Relaxed structures from a DFT study of Mg on C's site in SiC (P63mc)

They can include metastable forms and reference structures, such as a clean host or a free molecule. Learned potentials proposed many of the starting structures, and made any amorphous part.

A periodic cell (C47MgSi48, charge +3, atomic moments summing to 0.5 μB), relaxed in r2SCAN:
96
Lattice="0 0 10.0772 9.2335 5.3309 0 0 10.6619 0" pbc="T T T"
Si 1.527 2.704 0.005
Si 4.596 2.677 0.015
Si 6.118 5.325 0.001
Si 3.061 5.357 0.013
Si 1.541 8.025 0.006
Si 4.612 8.011 0.016
Si 7.701 8.024 0.001
Si 3.079 10.668 0.006
Si 6.145 10.669 0.014
Si 9.224 10.686 0.016
Si 7.652 13.332 0.005
Mg 8.944 5.275 1.122
C 1.565 2.711 1.897
C 4.61 2.683 1.898
C 6.11 5.347 1.898
C 3.047 5.374 1.893
C 4.607 8.011 1.899
C 7.708 7.957 1.897
C 1.491 8.058 1.9
C 6.143 10.64 1.893
C 3.087 10.695 1.898
C 9.222 10.678 1.899
C 7.658 13.291 1.9
Si 3.088 1.808 2.538
Si 1.531 4.492 2.531
Si 4.567 4.458 2.532
Si 3.07 7.138 2.534
Si 6.136 7.115 2.544
Si 4.622 9.773 2.531
Si 7.695 9.786 2.534
Si 6.119 12.412 2.533
Si 9.209 12.447 2.544
Si 0.067 1.935 2.649
Si 1.647 9.79 2.634
Si 7.432 4.293 2.712
C 3.068 1.795 4.426
C 1.524 4.467 4.417
C 4.591 4.457 4.42
C 3.064 7.127 4.419
C 6.141 7.119 4.432
C 4.607 9.783 4.416
C 7.683 9.788 4.419
C 6.133 12.443 4.421
C 9.215 12.454 4.432
C 7.654 4.44 4.535
C 9.229 7.13 4.494
C 1.528 9.795 4.485
Si 3.059 5.352 5.048
Si 1.53 7.987 5.046
Si 7.661 8.03 5.049
Si 3.1 10.689 5.047
Si 6.141 10.67 5.048
Si 1.557 2.71 5.052
Si 4.607 2.683 5.051
Si 9.216 5.345 5.065
Si 6.096 5.354 5.069
Si 4.599 8.014 5.051
Si 9.221 10.673 5.051
Si 7.664 13.296 5.071
C 1.544 2.729 6.923
C 4.606 2.683 6.938
C 6.1 5.34 6.94
C 3.064 5.353 6.935
C 1.548 7.99 6.927
C 4.603 8.014 6.938
C 7.673 8.043 6.929
C 3.112 10.669 6.921
C 6.146 10.673 6.935
C 9.221 10.676 6.939
C 7.653 13.307 6.941
C 9.225 5.349 7.035
Si 1.687 0.999 7.488
Si 7.546 6.309 7.503
Si 9.216 14.072 7.504
Si 3.09 3.595 7.577
Si 6.131 3.562 7.575
Si 1.531 6.215 7.576
Si 4.576 6.249 7.58
Si 3.076 8.898 7.571
Si 6.127 8.914 7.576
Si 9.225 8.913 7.571
Si 7.678 11.533 7.582
Si 4.636 11.574 7.576
Si 0.028 0.031 8.939
C 1.556 0.923 9.415
C 7.689 6.226 9.437
C 9.215 14.239 9.439
C 3.068 3.578 9.468
C 6.137 3.565 9.463
C 4.606 6.24 9.469
C 1.524 6.251 9.469
C 3.071 8.905 9.463
C 6.153 8.891 9.468
C 9.228 8.906 9.462
C 4.609 11.564 9.468
C 7.685 11.564 9.47

A periodic cell (C91MgSi92), relaxed in r2SCAN:
184
Lattice="1.5389 7.9964 10.0772 10.7724 7.9964 0 -9.2335 10.6619 0" pbc="T T T"
Si -3.078 5.332 0.006
Si 0.012 5.339 0.002
Si 6.154 5.322 0.002
Si -4.627 7.992 0
Si -1.543 7.991 0.004
Si -3.081 10.654 0.008
Si -0.001 10.652 0.006
Si 6.164 10.656 0.001
Si -4.613 13.329 0.001
Si -1.544 13.31 0.007
Si 1.543 13.31 0.001
Si 4.622 13.314 0.003
Mg 9.664 8.639 1.438
C 1.633 2.783 1.883
C 0.005 5.343 1.89
C 3.103 5.375 1.881
C -4.652 8.003 1.882
C -1.555 7.993 1.89
C 1.54 7.998 1.885
C 4.636 8.007 1.884
C 7.726 7.972 1.91
C -3.12 10.642 1.893
C -0.016 10.646 1.892
C -6.244 10.7 1.862
C 3.078 10.655 1.887
C 6.156 10.672 1.891
C 9.268 10.658 1.91
C -4.6 13.336 1.886
C -1.562 13.276 1.892
C 1.533 13.294 1.886
C 4.602 13.345 1.888
C 7.691 13.33 1.891
C -0.051 15.848 1.888
C -3.073 15.986 1.889
C 2.998 16.038 1.862
Si 2.676 17.997 2.329
Si -1.532 4.451 2.526
Si 1.575 4.508 2.521
Si -3.103 7.118 2.519
Si -0.008 7.118 2.517
Si 3.093 7.131 2.515
Si 6.167 7.096 2.526
Si -4.704 9.782 2.507
Si -1.566 9.766 2.522
Si 1.531 9.771 2.516
Si 4.617 9.777 2.518
Si -3.093 12.412 2.519
Si -0.009 12.417 2.522
Si 3.076 12.434 2.512
Si -6.138 12.457 2.507
Si 6.144 12.461 2.522
Si -1.572 15.034 2.526
Si -4.614 15.111 2.515
Si 1.532 15.067 2.507
Si 4.555 15.157 2.505
Si 7.664 9.797 2.575
Si 0.029 17.482 2.73
Si 1.794 20.563 2.729
C 1.544 4.464 4.417
C -0.008 7.113 4.409
C 3.081 7.117 4.406
C -4.657 9.779 4.403
C -1.556 9.771 4.417
C 1.535 9.775 4.409
C 4.618 9.78 4.408
C 7.696 9.774 4.445
C -3.089 12.427 4.415
C -0.008 12.43 4.418
C 3.071 12.446 4.402
C 6.145 12.448 4.414
C 9.218 12.45 4.412
C -6.167 12.455 4.411
C -4.615 15.102 4.406
C -1.553 15.081 4.424
C 1.516 15.099 4.411
C 4.586 15.125 4.4
C 7.675 15.114 4.414
C -3.083 17.765 4.412
C 3 17.811 4.353
C -0.05 17.724 4.554
C 1.549 20.501 4.555
Si -0.009 5.335 5.025
Si -1.55 7.996 5.034
Si 1.537 7.998 5.024
Si 4.62 7.999 5.025
Si -3.107 10.653 5.03
Si -0.009 10.654 5.035
Si 3.075 10.674 5.019
Si 6.147 10.673 5.049
Si -4.621 13.324 5.035
Si -1.551 13.309 5.044
Si 1.531 13.326 5.033
Si 4.601 13.348 5.027
Si 7.68 13.339 5.037
Si -6.142 16 5.026
Si -3.081 15.985 5.041
Si 3.042 16.036 4.997
Si 6.127 16.004 5.026
Si 4.558 18.662 4.998
Si 9.225 10.693 5.08
Si -0.022 15.948 5.1
Si -1.566 18.647 5.079
Si 1.521 18.667 5.072
Si 3.102 21.361 5.097
C 1.554 7.986 6.912
C -3.083 10.653 6.923
C 0.004 10.651 6.931
C 3.081 10.678 6.897
C 6.151 10.668 6.932
C -4.612 13.32 6.924
C -1.539 13.314 6.933
C 1.537 13.325 6.924
C 4.612 13.34 6.917
C 7.688 13.33 6.926
C 10.76 13.314 6.903
C -6.135 15.981 6.902
C -3.076 15.986 6.929
C 3.065 16.004 6.907
C 6.149 15.998 6.919
C 9.24 15.988 6.93
C -4.599 18.652 6.9
C 4.603 18.66 6.909
C -0.007 15.968 6.968
C -1.549 18.659 6.954
C 1.528 18.662 6.957
C -0.015 21.327 6.956
C 3.093 21.334 6.964
Si 3.113 8.901 7.494
Si 1.547 11.551 7.544
Si 3.073 14.228 7.546
Si 9.234 14.207 7.545
Si -7.689 16.84 7.495
Si 4.605 16.886 7.542
Si 7.693 16.876 7.547
Si 6.148 19.538 7.548
Si 0.02 8.87 7.55
Si -1.542 11.539 7.551
Si 4.616 11.564 7.55
Si 7.687 11.556 7.57
Si -3.077 14.207 7.559
Si -0.001 14.198 7.577
Si 6.151 14.223 7.551
Si -4.613 16.88 7.552
Si -1.544 16.875 7.575
Si 1.534 16.879 7.568
Si -0.008 19.545 7.579
Si 3.077 19.543 7.567
Si -3.078 19.551 7.565
Si 1.536 22.207 7.568
Si 4.633 22.208 7.569
C 3.179 8.925 9.345
C 3.095 24.764 9.347
C 1.561 11.559 9.443
C 4.626 11.565 9.445
C 3.082 14.224 9.445
C 6.164 14.221 9.446
C 9.24 14.192 9.444
C -4.621 16.881 9.447
C 4.62 16.879 9.443
C 7.704 16.876 9.449
C -1.533 11.545 9.452
C -3.076 14.207 9.453
C 0.003 14.204 9.465
C -1.544 16.872 9.463
C 1.536 16.874 9.459
C 10.824 16.852 9.46
C -0.001 19.534 9.467
C 3.08 19.533 9.458
C 6.165 19.532 9.45
C -3.057 19.551 9.451
C -1.538 22.211 9.459
C 1.536 22.193 9.458
C 4.632 22.183 9.453
Si -7.415 18.494 9.909
Si 0.024 10.705 10.044
Si 9.212 15.95 10.042
Si 3.1 10.671 10.071
Si 4.624 13.341 10.071
Si 3.08 15.996 10.075
Si 6.156 15.992 10.074
Si -4.589 18.67 10.073
Si 4.62 18.651 10.076
Si 1.544 23.962 10.076
Si 4.621 23.951 10.074

A periodic cell (C91MgSi92, charge +2, atomic moments summing to 1 μB), relaxed in r2SCAN:
184
Lattice="1.5389 7.9964 10.0772 10.7724 7.9964 0 -9.2335 10.6619 0" pbc="T T T"
Si -1.536 2.691 0.003
Si 1.534 2.692 0.004
Si -3.079 5.336 0.004
Si 0 5.343 0.009
Si 3.078 5.338 0.007
Si 6.146 5.327 0.004
Si -4.607 7.992 0.005
Si -1.536 7.997 0.006
Si 1.537 7.999 0.006
Si 4.609 7.997 0.006
Si 7.674 7.981 0.001
Si -6.136 10.647 0.005
Si -3.071 10.66 0.005
Si 0.003 10.662 0.007
Si 3.077 10.662 0.005
Si 6.154 10.662 0.005
Si -4.617 13.329 0.008
Si -1.543 13.323 0.004
Si 1.54 13.325 0.005
Si 4.622 13.323 0.005
Si -0.024 15.985 0.003
Si 3.103 15.985 0.003
Mg 1.547 18.664 1.141
C 1.567 2.704 1.89
C -0.001 5.338 1.898
C 3.086 5.349 1.896
C -4.617 7.998 1.891
C -1.538 7.997 1.896
C 1.533 7.998 1.898
C 4.599 8.001 1.894
C 7.65 8.002 1.886
C -6.11 10.67 1.891
C -3.061 10.66 1.889
C 0.007 10.659 1.897
C 3.075 10.66 1.895
C 6.152 10.66 1.891
C 9.204 10.698 1.888
C -4.612 13.329 1.892
C -1.544 13.311 1.889
C 1.54 13.323 1.889
C 4.622 13.313 1.889
C 7.683 13.341 1.888
C -3.079 15.991 1.889
C -0.016 15.95 1.888
C 3.095 15.952 1.889
Si -1.557 4.47 2.521
Si 1.552 4.471 2.523
Si -3.081 7.112 2.518
Si -0.001 7.115 2.524
Si 3.07 7.119 2.524
Si 6.127 7.105 2.519
Si -4.586 9.772 2.525
Si -1.532 9.774 2.52
Si 1.54 9.771 2.524
Si 4.614 9.777 2.52
Si 7.682 9.778 2.527
Si -6.144 12.446 2.53
Si -3.077 12.431 2.523
Si 0.001 12.436 2.519
Si 3.079 12.437 2.519
Si 6.156 12.435 2.521
Si -4.615 15.106 2.519
Si -1.555 15.077 2.523
Si 1.54 15.091 2.528
Si 4.634 15.079 2.524
Si 10.772 9.941 2.607
Si -0.139 17.688 2.602
Si 3.223 17.688 2.608
C 1.542 4.446 4.416
C -0.001 7.109 4.436
C 3.074 7.112 4.437
C -4.614 9.775 4.418
C -1.54 9.774 4.415
C 1.538 9.771 4.438
C 4.618 9.776 4.415
C 7.696 9.771 4.42
C -6.157 12.44 4.422
C -3.078 12.437 4.417
C 0.001 12.445 4.412
C 3.077 12.446 4.412
C 6.154 12.437 4.416
C 9.223 12.44 4.412
C -4.61 15.103 4.411
C -1.537 15.1 4.416
C 1.54 15.108 4.42
C 4.616 15.102 4.417
C 7.686 15.104 4.411
C -3.076 17.767 4.411
C -0.015 17.76 4.458
C 3.096 17.761 4.461
C 1.539 20.457 4.461
Si -0.01 5.318 5.021
Si -1.558 7.997 5.019
Si 1.536 7.997 5.025
Si 4.631 7.999 5.021
Si -3.079 10.664 5.041
Si -0.009 10.676 5.02
Si 3.085 10.677 5.019
Si 6.157 10.665 5.04
Si -4.613 13.326 5.04
Si -1.541 13.326 5.04
Si 1.538 13.331 5.039
Si 4.618 13.328 5.04
Si 7.686 13.33 5.039
Si -6.144 15.983 5.021
Si -3.073 15.99 5.038
Si 6.15 15.995 5.041
Si 1.54 18.659 5.035
Si 9.221 10.67 5.059
Si -0.002 15.978 5.061
Si 3.081 15.98 5.063
Si -1.549 18.662 5.057
Si 4.631 18.664 5.062
Si 3.09 21.332 5.06
C -3.078 10.663 6.93
C -0.009 10.698 6.908
C 3.087 10.698 6.909
C 6.156 10.665 6.931
C -4.609 13.323 6.929
C -1.539 13.335 6.929
C 1.539 13.33 6.93
C 4.617 13.335 6.929
C 7.689 13.328 6.929
C 10.748 13.304 6.909
C -6.129 15.971 6.908
C -3.074 15.993 6.928
C 0 15.987 6.941
C 3.076 15.988 6.943
C 6.147 15.993 6.929
C 9.198 15.985 6.907
C -4.583 18.653 6.908
C -1.536 18.656 6.939
C 1.541 18.657 6.927
C 4.622 18.659 6.942
C -0.009 21.321 6.94
C 3.083 21.325 6.942
C 1.538 7.999 7.032
Si -0.143 8.969 7.488
Si 3.219 8.969 7.49
Si -7.693 16.72 7.488
Si -1.558 11.572 7.562
Si 1.539 11.568 7.56
Si 4.634 11.574 7.564
Si 7.691 11.552 7.567
Si -3.076 14.217 7.562
Si 0 14.216 7.57
Si 3.077 14.216 7.571
Si 6.152 14.221 7.563
Si 9.217 14.209 7.556
Si -4.6 16.876 7.558
Si -1.535 16.878 7.567
Si 1.538 16.881 7.567
Si 4.612 16.881 7.566
Si 7.666 16.888 7.56
Si 0.005 19.541 7.564
Si 3.079 19.542 7.564
Si 6.158 19.546 7.566
Si -3.052 19.555 7.567
Si 1.53 22.187 7.563
Si 4.632 22.189 7.565
Si 1.537 7.997 8.936
C 3.084 8.89 9.42
C 9.231 14.215 9.448
C 10.764 16.887 9.418
C 3.078 24.87 9.417
C -1.539 11.55 9.454
C 1.538 11.555 9.453
C 4.615 11.552 9.457
C -3.078 14.216 9.454
C 0 14.216 9.462
C 3.078 14.217 9.464
C 6.154 14.218 9.456
C -4.613 16.882 9.45
C -1.537 16.881 9.459
C 1.539 16.883 9.46
C 4.614 16.882 9.459
C 7.694 16.881 9.453
C -3.079 19.549 9.458
C 0.003 19.546 9.456
C 3.078 19.548 9.456
C 6.156 19.546 9.458
C -1.541 22.212 9.458
C 1.539 22.214 9.454
C 4.618 22.214 9.455

A periodic cell (C91MgSi92, charge +4), relaxed in r2SCAN:
184
Lattice="1.5389 7.9964 10.0772 10.7724 7.9964 0 -9.2335 10.6619 0" pbc="T T T"
Si -0.005 5.35 0.002
Si 3.081 5.341 0.004
Si 6.154 5.33 0.002
Si -1.536 7.998 0.007
Si 1.541 7.999 0.01
Si 4.617 7.994 0.009
Si -3.068 10.658 0.002
Si 0.002 10.66 0.014
Si 3.078 10.659 0.014
Si 6.154 10.659 0.006
Si -4.615 13.328 0.008
Si -1.541 13.328 0.009
Si 1.538 13.323 0.01
Si 4.623 13.319 0.005
Mg -8.56 11.035 1.172
C 1.503 2.607 1.874
C -0.006 5.331 1.896
C 3.081 5.318 1.894
C -4.623 7.994 1.89
C -1.54 7.995 1.898
C 1.542 7.993 1.902
C 4.626 7.99 1.899
C 7.727 8.015 1.879
C -6.221 10.655 1.876
C -3.089 10.669 1.889
C -0.003 10.661 1.902
C 3.074 10.657 1.902
C 6.151 10.658 1.893
C 9.197 10.684 1.883
C -4.631 13.317 1.894
C -1.538 13.334 1.893
C 1.537 13.323 1.894
C 4.616 13.31 1.891
C 7.676 13.335 1.887
C -3.067 15.994 1.888
C 0.034 16.011 1.882
C 3.08 15.951 1.885
Si -1.567 4.494 2.53
Si 1.536 4.471 2.527
Si -3.077 7.111 2.524
Si 0.003 7.119 2.527
Si 3.077 7.109 2.528
Si 6.161 7.101 2.523
Si -4.588 9.754 2.535
Si -1.54 9.773 2.524
Si 1.536 9.769 2.527
Si 4.612 9.771 2.524
Si 7.669 9.781 2.54
Si -3.076 12.443 2.53
Si -0.003 12.438 2.523
Si 3.073 12.431 2.526
Si 6.151 12.43 2.53
Si -4.606 15.1 2.523
Si -1.538 15.105 2.528
Si 1.536 15.077 2.542
Si 4.651 15.055 2.537
Si -6.146 12.442 2.558
Si -0.042 17.745 2.572
Si 10.692 10.088 2.726
Si 3.327 17.535 2.737
C 1.54 4.432 4.412
C 0 7.105 4.436
C 3.078 7.106 4.437
C -4.621 9.776 4.419
C -1.543 9.774 4.413
C 1.536 9.768 4.439
C 4.617 9.773 4.417
C 7.693 9.775 4.427
C -6.159 12.435 4.434
C -3.075 12.441 4.419
C 0 12.447 4.411
C 3.076 12.443 4.416
C 6.153 12.437 4.421
C 9.22 12.438 4.417
C -4.603 15.099 4.41
C -1.527 15.11 4.415
C 1.544 15.104 4.428
C 4.616 15.1 4.425
C 7.684 15.103 4.413
C -3.062 17.768 4.41
C 0.014 17.776 4.429
C 3.099 17.75 4.505
C 1.531 20.461 4.5
Si -0.011 5.319 5.026
Si -1.558 7.997 5.02
Si 1.536 7.994 5.027
Si 4.635 7.997 5.017
Si -3.073 10.668 5.044
Si -0.01 10.678 5.015
Si 3.082 10.673 5.02
Si 6.148 10.666 5.046
Si -1.535 13.332 5.041
Si 1.537 13.322 5.044
Si 4.616 13.319 5.049
Si 7.68 13.332 5.047
Si -6.136 15.979 5.017
Si -3.066 15.991 5.038
Si 9.19 10.681 5.095
Si -4.602 13.328 5.05
Si 3.077 15.945 5.102
Si 0.007 15.982 5.058
Si 6.153 15.991 5.052
Si -1.541 18.666 5.053
Si 1.536 18.654 5.078
Si 4.648 18.67 5.095
Si 3.104 21.336 5.088
C -3.08 10.662 6.932
C -0.012 10.699 6.901
C 3.083 10.689 6.911
C 6.156 10.663 6.935
C -4.609 13.32 6.934
C -1.539 13.338 6.929
C 1.54 13.333 6.931
C 4.618 13.333 6.936
C 7.691 13.328 6.933
C 10.751 13.299 6.907
C -6.128 15.961 6.901
C -3.07 15.992 6.925
C 0.005 15.997 6.937
C 6.147 15.994 6.935
C 9.2 15.985 6.905
C -4.587 18.648 6.907
C -1.529 18.655 6.935
C 1.544 18.659 6.944
C 1.532 7.989 7.044
C 3.078 15.986 6.963
C 4.623 18.658 6.958
C -0.012 21.322 6.958
C 3.083 21.321 6.955
Si 3.186 8.945 7.467
Si -0.134 8.968 7.475
Si 1.533 11.569 7.543
Si -7.687 16.724 7.478
Si -4.6 16.867 7.54
Si -1.557 11.573 7.557
Si 4.631 11.568 7.556
Si 7.687 11.556 7.578
Si -3.074 14.217 7.561
Si 0 14.22 7.564
Si 3.078 14.211 7.579
Si 6.154 14.22 7.567
Si 9.222 14.211 7.555
Si -1.533 16.878 7.565
Si 1.539 16.878 7.581
Si 4.617 16.878 7.583
Si 7.67 16.886 7.564
Si 0.002 19.542 7.579
Si 3.083 19.541 7.585
Si 6.162 19.545 7.578
Si -3.054 19.552 7.554
Si 1.531 22.191 7.576
Si 4.635 22.186 7.572
Si 1.487 7.966 9.009
C 3.09 8.89 9.388
C 1.531 11.561 9.442
C 9.24 14.218 9.449
C -4.61 16.869 9.438
C 10.749 16.905 9.4
C 3.089 24.844 9.402
C -1.54 11.552 9.455
C 4.619 11.552 9.457
C -3.078 14.214 9.455
C -0.002 14.219 9.459
C 3.079 14.214 9.469
C 6.158 14.216 9.46
C -1.537 16.881 9.459
C 1.541 16.882 9.469
C 4.62 16.88 9.47
C 7.7 16.879 9.459
C -3.074 19.548 9.454
C 0.002 19.548 9.466
C 3.079 19.546 9.47
C 6.158 19.544 9.466
C -1.544 22.213 9.466
C 1.54 22.217 9.464
C 4.621 22.21 9.463
Si 3.07 10.714 10.026
Si -4.572 18.624 10.025
Si -0.001 10.686 10.057
Si -1.541 13.332 10.076
Si -3.062 15.981 10.075
Si 9.23 15.984 10.068
Si 1.53 23.99 10.071
Si 4.641 23.976 10.06

A periodic cell (C91MgSi92, charge -1, atomic moments summing to 0.4 μB), relaxed in r2SCAN:
184
Lattice="1.5389 7.9964 10.0772 10.7724 7.9964 0 -9.2335 10.6619 0" pbc="T T T"
Si -1.556 2.659 -0.001
Si -0.012 5.334 0.002
Si 3.081 5.339 0.008
Si 6.158 5.334 0.001
Si 1.534 7.992 0.002
Si 4.609 7.996 0.005
Si 7.664 8.002 0.001
Si -3.07 10.655 0.003
Si 0 10.657 0.002
Si 3.078 10.657 0.003
Si -4.618 13.326 0.003
Si -1.544 13.316 0.005
Si 1.539 13.317 0
Si 4.619 13.319 0.002
Si -0.006 15.959 0.004
Si 3.069 15.983 0.003
Mg -8.063 11.339 1.408
C 1.532 2.685 1.905
C -0.009 5.335 1.888
C 3.084 5.334 1.89
C -4.624 8.002 1.887
C -1.541 7.996 1.885
C 1.54 7.992 1.887
C 4.63 7.991 1.89
C 7.726 8.024 1.871
C 3.073 10.649 1.889
C -6.143 10.655 1.906
C -3.075 10.66 1.889
C -0.003 10.655 1.887
C 6.137 10.66 1.885
C 9.131 10.766 1.883
C -4.602 13.338 1.889
C -1.535 13.335 1.888
C 1.54 13.297 1.885
C 4.632 13.289 1.887
C 7.67 13.365 1.882
C 3.12 15.854 1.887
C -3.055 16.003 1.883
C 0.047 15.999 1.873
Si 0.318 17.95 2.334
Si 1.533 4.447 2.525
Si -1.578 4.491 2.52
Si -3.089 7.125 2.515
Si 0.001 7.109 2.514
Si 3.089 7.11 2.515
Si 6.211 7.123 2.509
Si -4.621 9.773 2.528
Si -1.539 9.77 2.516
Si 1.536 9.767 2.515
Si 4.613 9.765 2.515
Si 7.669 9.776 2.508
Si -3.062 12.441 2.518
Si -0.001 12.434 2.511
Si 3.081 12.423 2.517
Si 6.159 12.425 2.517
Si 4.642 15.049 2.523
Si -4.595 15.122 2.516
Si -1.493 15.139 2.509
Si 1.536 15.071 2.509
Si -6.106 12.471 2.573
Si 10.533 9.872 2.69
Si 3.04 17.514 2.689
C 1.546 4.454 4.414
C 0 7.11 4.405
C 3.087 7.11 4.408
C -4.607 9.775 4.42
C -1.537 9.774 4.408
C 1.54 9.773 4.407
C 4.617 9.771 4.412
C 7.697 9.78 4.412
C -6.154 12.442 4.444
C -3.071 12.444 4.412
C 0.002 12.443 4.403
C 3.081 12.434 4.413
C 6.157 12.432 4.415
C 9.22 12.451 4.414
C -4.601 15.107 4.406
C -1.52 15.117 4.404
C 1.552 15.099 4.412
C 4.625 15.087 4.421
C 7.687 15.106 4.407
C -3.057 17.774 4.405
C 0.047 17.794 4.372
C 3.119 17.728 4.534
C 1.523 20.492 4.534
Si -0.009 5.331 5.026
Si -1.545 7.992 5.023
Si 1.542 7.996 5.027
Si 4.633 7.993 5.029
Si -3.07 10.666 5.037
Si 0.001 10.669 5.022
Si 3.077 10.658 5.035
Si 6.158 10.656 5.036
Si -4.604 13.335 5.047
Si -1.529 13.342 5.029
Si 1.541 13.328 5.032
Si 4.62 13.316 5.043
Si 7.685 13.332 5.041
Si -6.14 15.994 5.024
Si -3.057 16.001 5.027
Si 0.02 16.03 5.003
Si 6.153 15.991 5.04
Si -1.496 18.651 5.004
Si 9.209 10.688 5.087
Si 3.091 15.958 5.088
Si 4.636 18.647 5.07
Si 1.544 18.661 5.052
Si 3.076 21.349 5.068
C 1.53 7.988 6.912
C -3.076 10.663 6.924
C -0.006 10.671 6.9
C 3.069 10.658 6.924
C 6.151 10.659 6.927
C -4.608 13.329 6.931
C -1.536 13.334 6.919
C 1.538 13.325 6.924
C 4.614 13.32 6.932
C 7.685 13.326 6.93
C 10.758 13.315 6.903
C -6.143 15.984 6.903
C -3.072 15.996 6.919
C 0.007 15.998 6.913
C 6.148 15.991 6.927
C 9.216 15.983 6.899
C -4.617 18.654 6.92
C -1.531 18.659 6.913
C 1.545 18.66 6.947
C 4.627 18.661 6.95
C 3.087 21.328 6.947
C 3.078 15.971 6.961
C -0.02 21.33 6.958
Si -0.029 8.893 7.507
Si 1.528 11.549 7.544
Si 0.001 14.224 7.548
Si -7.698 16.849 7.509
Si -4.615 16.877 7.543
Si -1.53 16.884 7.545
Si -3.07 19.542 7.543
Si 3.07 8.878 7.554
Si 4.613 11.543 7.554
Si -1.54 11.556 7.551
Si 7.682 11.552 7.574
Si -3.072 14.222 7.554
Si 3.074 14.201 7.574
Si 6.151 14.215 7.561
Si 9.23 14.213 7.551
Si 1.537 16.88 7.564
Si 4.614 16.877 7.57
Si 7.688 16.88 7.553
Si -0.002 19.542 7.564
Si 3.08 19.546 7.569
Si 6.162 19.549 7.566
Si 1.534 22.207 7.565
Si 4.624 22.212 7.564
C 3.079 8.888 9.429
C -1.548 11.557 9.445
C 1.52 11.555 9.443
C -3.081 14.217 9.448
C -0.005 14.219 9.447
C 9.233 14.212 9.446
C -4.619 16.867 9.443
C -1.542 16.879 9.447
C 7.668 16.881 9.442
C 10.672 16.911 9.357
C -3.062 19.548 9.444
C 3.058 24.772 9.358
C 4.623 11.56 9.451
C 3.073 14.206 9.464
C 6.154 14.217 9.453
C 1.535 16.877 9.457
C 4.61 16.876 9.46
C -0.002 19.537 9.457
C 3.079 19.538 9.459
C 6.154 19.544 9.453
C -1.546 22.211 9.463
C 1.527 22.185 9.451
C 4.622 22.203 9.454
Si 3.072 10.713 10.032
Si 12.022 15.821 10.001
Si -4.575 18.633 10.031
Si -1.545 13.332 10.073
Si -3.078 15.988 10.076
Si -0.004 15.993 10.075
Si 7.688 18.655 10.075
